Relaxed structures: Pbca ZnSb(100) on Fd-3m Si(110)

2 cells of ZnSb(100) on 6 of Si(110), with [01-1] along [001]; the film is strained by +4.2% and −3.6% in the plane and +0.0% along its normal. The learned potential PET-MAD placed the film on the substrate, for up to three pairs of terminations. DFT then relaxed up to 6 Å on each side of the interface, with the rest of the substrate held and the rest of the film rigid, and the same atoms of each slab alone.

The interface (12 H, 64 Sb, 144 Si and 64 Zn atoms), relaxed in r2SCAN+rVV10:
284
Lattice="0 10.862 0 -11.5209 0 0 0 0 61.44" pbc="T T F"
H -11.513 2.223 6.861
H -7.673 2.223 6.861
H -3.832 2.223 6.861
H -9.589 4.58 6.861
H -5.749 4.58 6.861
H -1.909 4.58 6.861
H -11.513 7.654 6.861
H -7.673 7.654 6.861
H -3.832 7.654 6.861
H -9.589 10.011 6.861
H -5.749 10.011 6.861
H -1.909 10.011 6.861
Si -9.593 0.02 8.076
Si -5.753 0.02 8.076
Si -1.913 0.02 8.076
Si -11.513 1.355 8.078
Si -7.672 1.355 8.078
Si -3.832 1.355 8.078
Si -9.593 5.451 8.076
Si -5.753 5.451 8.076
Si -1.913 5.451 8.076
Si -11.513 6.786 8.078
Si -7.672 6.786 8.078
Si -3.832 6.786 8.078
Si -11.515 2.723 9.977
Si -7.675 2.723 9.977
Si -3.834 2.723 9.977
Si -9.594 4.077 9.976
Si -5.754 4.077 9.976
Si -1.914 4.077 9.976
Si -11.515 8.154 9.977
Si -7.675 8.154 9.977
Si -3.834 8.154 9.977
Si -9.594 9.508 9.976
Si -5.754 9.508 9.976
Si -1.914 9.508 9.976
Si -9.599 0.004 11.891
Si -5.758 0.004 11.891
Si -1.918 0.004 11.891
Si -11.517 1.359 11.889
Si -7.677 1.359 11.889
Si -3.836 1.359 11.889
Si -9.599 5.435 11.891
Si -5.758 5.435 11.891
Si -1.918 5.435 11.891
Si -11.517 6.79 11.889
Si -7.677 6.79 11.889
Si -3.836 6.79 11.889
Si -7.681 2.716 13.804
Si -3.84 2.716 13.804
Si 0 2.716 13.804
Si -9.601 4.073 13.804
Si -5.76 4.073 13.804
Si -1.92 4.073 13.804
Si -7.681 8.146 13.804
Si -3.84 8.146 13.804
Si 0 8.146 13.804
Si -9.601 9.504 13.804
Si -5.76 9.504 13.804
Si -1.92 9.504 13.804
Si -9.601 0 15.724
Si -5.76 0 15.724
Si -1.92 0 15.724
Si -7.681 1.358 15.724
Si -3.84 1.358 15.724
Si 0 1.358 15.724
Si -9.601 5.431 15.724
Si -5.76 5.431 15.724
Si -1.92 5.431 15.724
Si -7.681 6.789 15.724
Si -3.84 6.789 15.724
Si 0 6.789 15.724
Si -7.681 2.716 17.644
Si -3.84 2.716 17.644
Si 0 2.716 17.644
Si -9.601 4.073 17.644
Si -5.76 4.073 17.644
Si -1.92 4.073 17.644
Si -7.681 8.146 17.644
Si -3.84 8.146 17.644
Si 0 8.146 17.644
Si -9.601 9.504 17.644
Si -5.76 9.504 17.644
Si -1.92 9.504 17.644
Si -9.601 0 19.564
Si -5.76 0 19.564
Si -1.92 0 19.564
Si -7.681 1.358 19.564
Si -3.84 1.358 19.564
Si 0 1.358 19.564
Si -9.601 5.431 19.564
Si -5.76 5.431 19.564
Si -1.92 5.431 19.564
Si -7.681 6.789 19.564
Si -3.84 6.789 19.564
Si 0 6.789 19.564
Si -7.681 2.716 21.485
Si -3.84 2.716 21.485
Si 0 2.716 21.485
Si -9.601 4.073 21.485
Si -5.76 4.073 21.485
Si -1.92 4.073 21.485
Si -7.681 8.146 21.485
Si -3.84 8.146 21.485
Si 0 8.146 21.485
Si -9.601 9.504 21.485
Si -5.76 9.504 21.485
Si -1.92 9.504 21.485
Si -9.601 0 23.405
Si -5.76 0 23.405
Si -1.92 0 23.405
Si -7.681 1.358 23.405
Si -3.84 1.358 23.405
Si 0 1.358 23.405
Si -9.601 5.431 23.405
Si -5.76 5.431 23.405
Si -1.92 5.431 23.405
Si -7.681 6.789 23.405
Si -3.84 6.789 23.405
Si 0 6.789 23.405
Si -7.684 2.766 25.262
Si -9.611 4.089 25.343
Si -5.742 4.074 25.313
Si -1.911 4.111 25.339
Si -7.697 8.146 25.31
Si -9.649 9.463 25.285
Si -5.754 9.463 25.274
Si -1.938 9.491 25.338
Si -3.811 2.727 25.354
Si -0.018 2.723 25.359
Si -3.848 8.103 25.367
Si -0.03 8.097 25.369
Si -7.706 1.286 27.04
Si -9.666 0.039 27.114
Si -5.753 0.008 27.113
Si -5.793 5.413 27.236
Si -3.862 1.357 27.285
Si -0.06 1.387 27.316
Si -9.542 5.435 27.287
Si -1.941 5.44 27.29
Si -7.654 6.838 27.253
Si -1.94 10.838 27.274
Si -11.466 6.769 27.356
Si -3.872 6.78 27.352
Si -7.782 2.462 29.006
Si -9.504 9.654 29.044
Si -5.931 3.916 29.053
Si -9.592 3.968 29.141
Si -7.593 8.32 29.074
Si -1.896 9.324 29.077
Si -5.687 9.707 29.099
Si -2.085 4.006 29.156
Si -4.017 2.58 29.345
Si -0.063 2.754 29.279
Si -11.364 8.17 29.298
Si -3.944 8.162 29.28
Zn -4.907 0.451 30.695
Sb -8.586 0.576 30.782
Sb -2.144 5.644 31.148
Zn -11.247 6.62 31.199
Zn -7.344 7.346 31.162
Sb -1.395 10.487 31.284
Zn -0.865 2.115 31.449
Sb -6.375 4.944 31.37
Sb -9.302 4.782 31.593
Zn -4.101 7.492 31.624
Zn -4.745 2.703 31.982
Zn -10.904 8.988 32.141
Zn -9.981 2.299 32.151
Sb -8.297 9.224 32.741
Sb -3.662 10.015 32.791
Sb -2.442 3.543 32.954
Sb -6.386 1.888 33.944
Sb -5.208 6.506 33.976
Sb -0.544 7.328 33.969
Sb -11.245 1.048 34.134
Zn -2.352 0.704 34.676
Zn -6.771 10.298 34.736
Zn -1.009 4.878 34.801
Zn -7.661 6.49 34.925
Zn -2.398 8.932 35.087
Zn -3.714 4.724 35.209
Zn -9.464 10.216 35.157
Zn -8.124 3.353 35.298
Sb -4.264 2.199 35.8
Sb -10.739 3.225 35.821
Sb -9.906 7.652 35.754
Sb -5.027 8.622 35.861
Sb -7.004 4.934 37.147
Sb -1.244 10.365 37.147
Sb -7.917 0.45 37.151
Sb -2.156 5.881 37.151
Zn -5.327 0.777 37.81
Zn -0.763 2.018 37.801
Zn -11.087 6.208 37.81
Zn -6.524 7.448 37.801
Zn -5.088 3.392 38.247
Zn -10.848 8.823 38.247
Zn -9.652 2.153 38.258
Zn -3.891 7.584 38.258
Sb -2.499 3.717 38.912
Sb -9.172 4.667 38.914
Sb -8.259 9.148 38.912
Sb -3.412 10.098 38.914
Sb -11.137 1.006 40.249
Sb -6.29 1.953 40.242
Sb -5.376 6.437 40.249
Sb -0.53 7.384 40.242
Zn -2.205 0.675 40.906
Zn -1.012 4.869 40.899
Zn -7.966 6.106 40.906
Zn -6.772 10.3 40.899
Zn -8.201 3.494 41.347
Zn -2.441 8.925 41.347
Zn -3.643 4.73 41.355
Zn -9.404 10.161 41.355
Sb -4.123 2.214 42.009
Sb -10.794 3.171 42.009
Sb -9.883 7.645 42.009
Sb -5.033 8.602 42.009
Sb -7.917 0.45 43.345
Sb -7.004 4.934 43.341
Sb -2.156 5.881 43.345
Sb -1.244 10.365 43.341
Zn -5.327 0.777 44.004
Zn -0.763 2.018 43.995
Zn -11.087 6.208 44.004
Zn -6.524 7.448 43.995
Zn -5.088 3.392 44.441
Zn -10.848 8.823 44.441
Zn -9.652 2.153 44.452
Zn -3.891 7.584 44.452
Sb -2.499 3.717 45.105
Sb -9.172 4.667 45.108
Sb -8.259 9.148 45.105
Sb -3.412 10.098 45.108
Sb -11.137 1.006 46.443
Sb -6.29 1.953 46.435
Sb -5.376 6.437 46.443
Sb -0.53 7.384 46.435
Zn -2.205 0.675 47.1
Zn -1.012 4.869 47.093
Zn -7.966 6.106 47.1
Zn -6.772 10.3 47.093
Zn -8.201 3.494 47.541
Zn -3.643 4.73 47.549
Zn -2.441 8.925 47.541
Zn -9.404 10.161 47.549
Sb -4.123 2.214 48.203
Sb -10.794 3.171 48.203
Sb -9.883 7.645 48.203
Sb -5.033 8.602 48.203
Sb -7.917 0.45 49.539
Sb -7.004 4.934 49.534
Sb -2.156 5.881 49.539
Sb -1.244 10.365 49.534
Zn -5.354 0.768 50.214
Zn -0.765 2.003 50.209
Zn -11.114 6.199 50.214
Zn -6.526 7.434 50.209
Zn -9.673 2.146 50.626
Zn -5.109 3.374 50.614
Zn -3.913 7.577 50.626
Zn -10.869 8.805 50.614
Sb -2.455 3.744 51.327
Sb -9.157 4.712 51.302
Sb -8.215 9.175 51.327
Sb -3.396 10.143 51.302
Sb -11.218 1.106 52.733
Sb -6.191 1.933 52.75
Sb -5.457 6.537 52.733
Sb -0.43 7.364 52.75
Zn -0.562 4.716 53.012
Zn -6.322 10.147 53.012
Zn -2.384 1.064 53.055
Zn -8.145 6.495 53.055
Zn -8.532 3.038 53.324
Zn -4.219 4.317 53.336
Zn -2.772 8.469 53.324
Zn -9.979 9.748 53.336
Sb -10.759 3.154 54.647
Sb -4.998 8.585 54.647
Sb -4.118 2.152 54.712
Sb -9.878 7.583 54.712

The strained slab of Pbca ZnSb(100) alone (64 Sb and 64 Zn atoms), relaxed in r2SCAN+rVV10:
128
Lattice="0 10.862 0 -11.5209 0 0 0 0 38.4" pbc="T T F"
Sb -7.072 4.933 7.145
Sb -1.312 10.364 7.145
Sb -7.957 0.466 7.209
Sb -2.196 5.897 7.21
Zn -5.727 0.422 8.527
Zn -11.487 5.853 8.527
Zn -1.393 1.643 8.564
Zn -7.153 7.074 8.564
Zn -5.404 3.77 8.805
Zn -11.165 9.201 8.805
Zn -9.28 2.007 8.87
Zn -3.519 7.438 8.87
Sb -2.701 3.842 9.109
Sb -9.171 4.685 9.082
Sb -8.461 9.273 9.109
Sb -3.41 10.116 9.082
Sb -11.161 1.071 10.59
Sb -6.388 2.03 10.617
Sb -5.401 6.502 10.59
Sb -0.628 7.461 10.617
Zn -2.327 0.668 11.21
Zn -1.18 4.873 11.195
Zn -8.087 6.099 11.21
Zn -6.94 10.304 11.195
Zn -8.361 3.523 11.646
Zn -2.6 8.954 11.646
Zn -3.772 4.709 11.683
Zn -9.532 10.14 11.683
Sb -4.203 2.205 12.366
Sb -10.924 3.238 12.354
Sb -9.964 7.636 12.366
Sb -5.163 8.669 12.354
Sb -8.027 0.463 13.656
Sb -7.114 4.947 13.651
Sb -2.266 5.894 13.656
Sb -1.353 10.378 13.651
Zn -5.437 0.79 14.314
Zn -0.873 2.03 14.306
Zn -11.197 6.221 14.314
Zn -6.634 7.462 14.306
Zn -9.761 2.166 14.762
Zn -5.197 3.405 14.752
Zn -4.001 7.597 14.762
Zn -10.958 8.836 14.752
Sb -2.609 3.73 15.416
Sb -9.282 4.68 15.418
Sb -8.369 9.161 15.416
Sb -3.522 10.111 15.418
Sb -6.4 1.966 16.746
Sb -0.64 7.397 16.746
Sb -11.247 1.019 16.753
Sb -5.486 6.45 16.753
Zn -2.315 0.688 17.41
Zn -1.122 4.882 17.404
Zn -8.075 6.119 17.41
Zn -6.882 10.313 17.404
Zn -8.311 3.507 17.852
Zn -3.753 4.743 17.86
Zn -2.55 8.938 17.852
Zn -9.514 10.174 17.86
Sb -4.232 2.228 18.513
Sb -10.904 3.184 18.513
Sb -9.993 7.658 18.513
Sb -5.143 8.615 18.513
Sb -8.027 0.463 19.849
Sb -7.114 4.947 19.845
Sb -2.266 5.894 19.849
Sb -1.353 10.378 19.845
Zn -5.437 0.79 20.508
Zn -0.873 2.03 20.5
Zn -11.197 6.221 20.508
Zn -6.634 7.462 20.5
Zn -5.197 3.405 20.945
Zn -10.958 8.836 20.945
Zn -9.761 2.166 20.956
Zn -4.001 7.597 20.956
Sb -2.609 3.73 21.61
Sb -9.282 4.68 21.612
Sb -8.369 9.161 21.61
Sb -3.522 10.111 21.612
Sb -11.247 1.019 22.947
Sb -6.4 1.966 22.94
Sb -5.486 6.45 22.947
Sb -0.64 7.397 22.94
Zn -2.315 0.688 23.604
Zn -1.122 4.882 23.597
Zn -8.075 6.119 23.604
Zn -6.882 10.313 23.597
Zn -8.311 3.507 24.046
Zn -2.55 8.938 24.046
Zn -3.753 4.743 24.054
Zn -9.514 10.174 24.054
Sb -4.232 2.228 24.707
Sb -10.904 3.184 24.707
Sb -9.993 7.658 24.707
Sb -5.143 8.615 24.707
Sb -8.027 0.463 26.043
Sb -7.114 4.947 26.039
Sb -2.266 5.894 26.043
Sb -1.353 10.378 26.039
Zn -5.463 0.781 26.718
Zn -0.875 2.016 26.714
Zn -11.224 6.212 26.718
Zn -6.636 7.447 26.714
Zn -9.783 2.159 27.13
Zn -5.218 3.387 27.119
Zn -4.023 7.59 27.13
Zn -10.979 8.818 27.119
Sb -2.565 3.757 27.831
Sb -9.266 4.725 27.806
Sb -8.325 9.188 27.831
Sb -3.506 10.156 27.806
Sb -11.327 1.119 29.238
Sb -5.567 6.55 29.238
Sb -6.3 1.946 29.254
Sb -0.54 7.377 29.254
Zn -0.672 4.729 29.517
Zn -6.432 10.16 29.517
Zn -2.494 1.077 29.56
Zn -8.255 6.508 29.56
Zn -8.642 3.051 29.828
Zn -4.328 4.33 29.84
Zn -2.882 8.482 29.828
Zn -10.089 9.761 29.84
Sb -4.228 2.165 31.217
Sb -10.869 3.167 31.151
Sb -9.988 7.596 31.217
Sb -5.108 8.598 31.151
